Relaxed structures: Pmmn Cu3Al(100) on I4/mcm CuAl2(101)

4 cells of Cu3Al(100) on 4 of CuAl2(101), with [010] along [1-1-1]; the film is strained by +5.0% and −4.5% in the plane and −0.4% along its normal. The learned potential PET-MAD placed the film on the substrate, for up to three pairs of terminations. DFT then relaxed up to 6 Å on each side of the interface, with the rest of the substrate held and the rest of the film rigid, and the same atoms of each slab alone.

The interface (80 Al and 100 Cu atoms), relaxed in r2SCAN+rVV10:
180
Lattice="4.8661 0 0 -0.1485 18.884 0 0 0 38.4" pbc="T T F"
Al 2.138 3.752 7.265
Al 3.317 8.473 7.265
Al 4.497 13.194 7.265
Al 0.81 17.915 7.265
Cu 1.773 1.366 7.46
Cu 2.953 6.087 7.46
Cu 4.132 10.808 7.46
Cu 0.445 15.529 7.46
Al 4.228 1.976 7.837
Al 0.541 6.697 7.837
Al 1.721 11.418 7.837
Al 2.9 16.139 7.837
Al 4.152 4.458 9.026
Al 0.466 9.18 9.026
Al 1.645 13.9 9.026
Al 2.825 18.622 9.026
Cu 0.515 0.364 9.382
Cu 1.694 5.085 9.382
Cu 2.874 9.806 9.382
Cu 4.053 14.527 9.382
Al 1.701 2.562 9.74
Al 2.881 7.283 9.74
Al 4.06 12.004 9.74
Al 0.373 16.725 9.74
Al 4.077 1.953 10.892
Al 0.391 6.674 10.892
Al 1.57 11.395 10.892
Al 2.75 16.116 10.892
Cu 0.468 4.157 11.255
Cu 1.647 8.878 11.255
Cu 2.827 13.599 11.255
Cu 4.006 18.32 11.255
Al 1.725 0.112 11.58
Al 2.905 4.833 11.58
Al 4.084 9.554 11.58
Al 0.397 14.275 11.58
Al 1.695 2.533 12.765
Al 2.874 7.254 12.765
Al 4.054 11.975 12.765
Al 0.367 16.696 12.765
Cu 4.128 3.223 13.105
Cu 0.441 7.944 13.105
Cu 1.621 12.665 13.105
Cu 2.8 17.387 13.105
Al 4.208 0.696 13.445
Al 0.521 5.417 13.445
Al 1.701 10.138 13.445
Al 2.88 14.859 13.445
Al 1.692 0.094 14.636
Al 2.875 4.812 14.63
Al 4.044 9.532 14.612
Al 0.362 14.267 14.631
Cu 2.945 2.292 14.967
Cu 4.118 7.013 14.961
Cu 0.416 11.744 14.952
Cu 1.6 16.459 14.973
Al 0.509 2.966 15.312
Al 1.682 7.688 15.312
Al 2.844 12.44 15.311
Al 4.03 17.129 15.324
Al 0.545 5.382 16.443
Al 1.689 10.101 16.437
Al 4.229 0.66 16.456
Al 2.846 14.84 16.498
Cu 1.74 1.359 16.842
Cu 2.93 6.069 16.839
Cu 4.066 10.792 16.795
Cu 0.367 15.516 16.855
Al 3.029 3.519 17.191
Al 4.154 8.253 17.181
Al 0.417 12.968 17.175
Al 1.678 17.682 17.195
Al 1.616 7.582 18.431
Al 2.777 12.246 18.432
Al 0.519 2.846 18.532
Al 4.038 17 18.546
Cu 0.563 0.336 18.78
Al 3.024 0.804 18.846
Cu 1.767 5.08 18.777
Al 4.237 5.491 18.844
Cu 2.877 9.764 18.753
Al 0.456 10.298 18.811
Cu 3.967 14.474 18.809
Al 1.553 14.855 18.881
Cu 4.491 8.57 20.416
Cu 0.276 13.307 20.647
Al 1.687 17.984 20.61
Cu 1.623 1.643 20.705
Cu 4.123 1.796 20.749
Al 2.771 3.856 20.666
Cu 0.788 6.471 20.706
Cu 3.905 11.05 20.711
Cu 2.932 15.892 20.69
Cu 0.364 4.049 20.762
Cu 3.175 6.372 20.785
Cu 1.52 11.161 20.765
Cu 0.439 15.83 20.785
Cu 4.123 18.201 20.767
Al 2.096 8.723 20.861
Al 2.718 13.401 20.887
Cu 2.639 0.564 22.716
Al 0.083 10.001 22.744
Al 0.198 0.603 22.817
Cu 1.225 2.919 22.806
Cu 3.648 2.978 22.836
Cu 2.131 5.282 22.765
Al 4.58 5.372 22.813
Cu 3.563 7.74 22.768
Cu 1.163 12.435 22.827
Al 4.435 14.702 22.827
Cu 2.006 14.825 22.818
Cu 0.956 17.115 22.829
Cu 3.394 17.079 22.826
Cu 1.134 7.653 22.86
Cu 2.503 10.081 22.869
Cu 3.61 12.302 22.861
Cu 1.237 1.549 24.901
Cu 3.675 1.539 24.873
Cu 0.005 3.89 24.876
Al 2.435 3.901 24.881
Cu 1.069 6.246 24.903
Cu 3.502 6.289 24.875
Al 2.307 8.62 24.904
Cu 4.74 8.599 24.87
Cu 1.161 10.991 24.881
Cu 3.608 10.97 24.93
Cu -0.056 13.317 24.894
Al 2.382 13.349 24.88
Cu 0.971 15.712 24.905
Cu 3.418 15.72 24.908
Al 2.189 18.075 24.867
Cu 4.621 18.056 24.888
Cu 2.381 0.629 26.968
Al 4.814 0.622 26.967
Cu 1.15 2.976 26.969
Cu 3.58 2.972 26.971
Al 4.777 5.343 26.967
Cu 2.344 5.35 26.968
Cu 1.113 7.697 26.969
Cu 3.543 7.693 26.971
Cu 2.307 10.071 26.968
Al 4.74 10.064 26.967
Cu 1.076 12.418 26.969
Cu 3.506 12.414 26.971
Cu 2.27 14.792 26.968
Al 4.703 14.785 26.967
Cu 1.038 17.139 26.969
Cu 3.469 17.135 26.971
Cu 1.171 1.522 29.03
Cu 3.614 1.527 29.032
Al 2.378 3.882 29.035
Cu 4.811 3.898 29.023
Cu 1.134 6.242 29.03
Cu 3.577 6.248 29.032
Al 2.341 8.603 29.035
Cu 4.774 8.619 29.023
Cu 1.097 10.963 29.03
Cu 3.54 10.969 29.032
Al 2.304 13.324 29.035
Cu 4.736 13.34 29.023
Cu 1.06 15.684 29.03
Cu 3.503 15.69 29.032
Al 2.267 18.045 29.035
Cu 4.699 18.061 29.023
Cu 2.373 0.597 31.095
Cu 1.139 2.959 31.08
Cu 3.574 2.958 31.086
Cu 2.336 5.318 31.095
Cu 1.102 7.68 31.08
Cu 3.536 7.679 31.086
Cu 2.299 10.039 31.095
Cu 1.065 12.401 31.08
Cu 3.499 12.4 31.086
Cu 2.262 14.76 31.095
Cu 1.028 17.122 31.08
Cu 3.462 17.121 31.086
Al 4.806 0.594 31.195
Al 4.769 5.315 31.195
Al 4.732 10.036 31.195
Al 4.695 14.757 31.195

The strained slab of Pmmn Cu3Al(100) alone (24 Al and 72 Cu atoms), relaxed in r2SCAN+rVV10:
96
Lattice="4.8661 0 0 -0.1485 18.884 0 0 0 24" pbc="T T F"
Al 2.374 3.948 6.742
Al 2.337 8.669 6.742
Al 2.3 13.39 6.742
Al 2.263 18.111 6.742
Cu 4.807 3.946 6.842
Cu 4.77 8.667 6.842
Cu 4.733 13.388 6.842
Cu 4.696 18.109 6.842
Cu 1.177 1.583 6.855
Cu 3.608 1.585 6.852
Cu 1.14 6.304 6.855
Cu 3.571 6.306 6.852
Cu 1.102 11.025 6.855
Cu 3.534 11.027 6.852
Cu 1.065 15.746 6.855
Cu 3.496 15.748 6.852
Cu 2.372 0.644 8.913
Al 4.804 0.661 8.901
Cu 1.145 3.021 8.906
Cu 3.568 3.017 8.905
Cu 2.335 5.365 8.913
Al 4.767 5.382 8.901
Cu 1.108 7.742 8.906
Cu 3.531 7.737 8.905
Cu 2.297 10.086 8.913
Al 4.729 10.103 8.901
Cu 1.071 12.463 8.906
Cu 3.494 12.459 8.905
Cu 2.26 14.807 8.913
Al 4.692 14.824 8.901
Cu 1.034 17.184 8.906
Cu 3.457 17.179 8.905
Cu 1.165 1.567 10.966
Cu 3.601 1.57 10.967
Al 2.368 3.92 10.97
Cu 4.8 3.914 10.969
Cu 1.128 6.288 10.966
Cu 3.564 6.291 10.967
Al 2.33 8.641 10.97
Cu 4.763 8.635 10.969
Cu 1.091 11.009 10.966
Cu 3.527 11.012 10.967
Al 2.293 13.362 10.97
Cu 4.726 13.356 10.969
Cu 1.054 15.73 10.966
Cu 3.489 15.733 10.967
Al 2.256 18.083 10.97
Cu 4.689 18.077 10.969
Cu 2.373 0.672 13.032
Al 4.806 0.665 13.031
Cu 1.142 3.019 13.032
Cu 3.572 3.015 13.034
Cu 2.336 5.393 13.032
Al 4.769 5.386 13.031
Cu 1.105 7.74 13.032
Cu 3.535 7.736 13.034
Cu 2.299 10.114 13.032
Al 4.732 10.107 13.031
Cu 1.067 12.461 13.032
Cu 3.498 12.457 13.034
Cu 2.262 14.835 13.032
Al 4.694 14.828 13.031
Cu 1.03 17.182 13.032
Cu 3.461 17.178 13.034
Cu 1.163 1.564 15.093
Cu 3.606 1.57 15.095
Al 2.37 3.925 15.098
Cu 4.803 3.941 15.086
Cu 1.126 6.285 15.093
Cu 3.569 6.291 15.095
Al 2.333 8.646 15.098
Cu 4.765 8.662 15.086
Cu 1.089 11.006 15.093
Cu 3.532 11.011 15.095
Al 2.296 13.367 15.098
Cu 4.728 13.383 15.086
Cu 1.052 15.727 15.093
Cu 3.495 15.732 15.095
Al 2.259 18.087 15.098
Cu 4.691 18.104 15.086
Cu 1.131 3.002 17.143
Cu 3.566 3.001 17.149
Cu 1.094 7.723 17.143
Cu 3.528 7.722 17.149
Cu 1.057 12.444 17.143
Cu 3.491 12.443 17.149
Cu 1.02 17.165 17.143
Cu 3.454 17.164 17.149
Cu 2.365 0.64 17.158
Cu 2.328 5.361 17.158
Cu 2.291 10.082 17.158
Cu 2.254 14.803 17.158
Al 4.798 0.637 17.258
Al 4.761 5.358 17.258
Al 4.724 10.079 17.258
Al 4.687 14.8 17.258
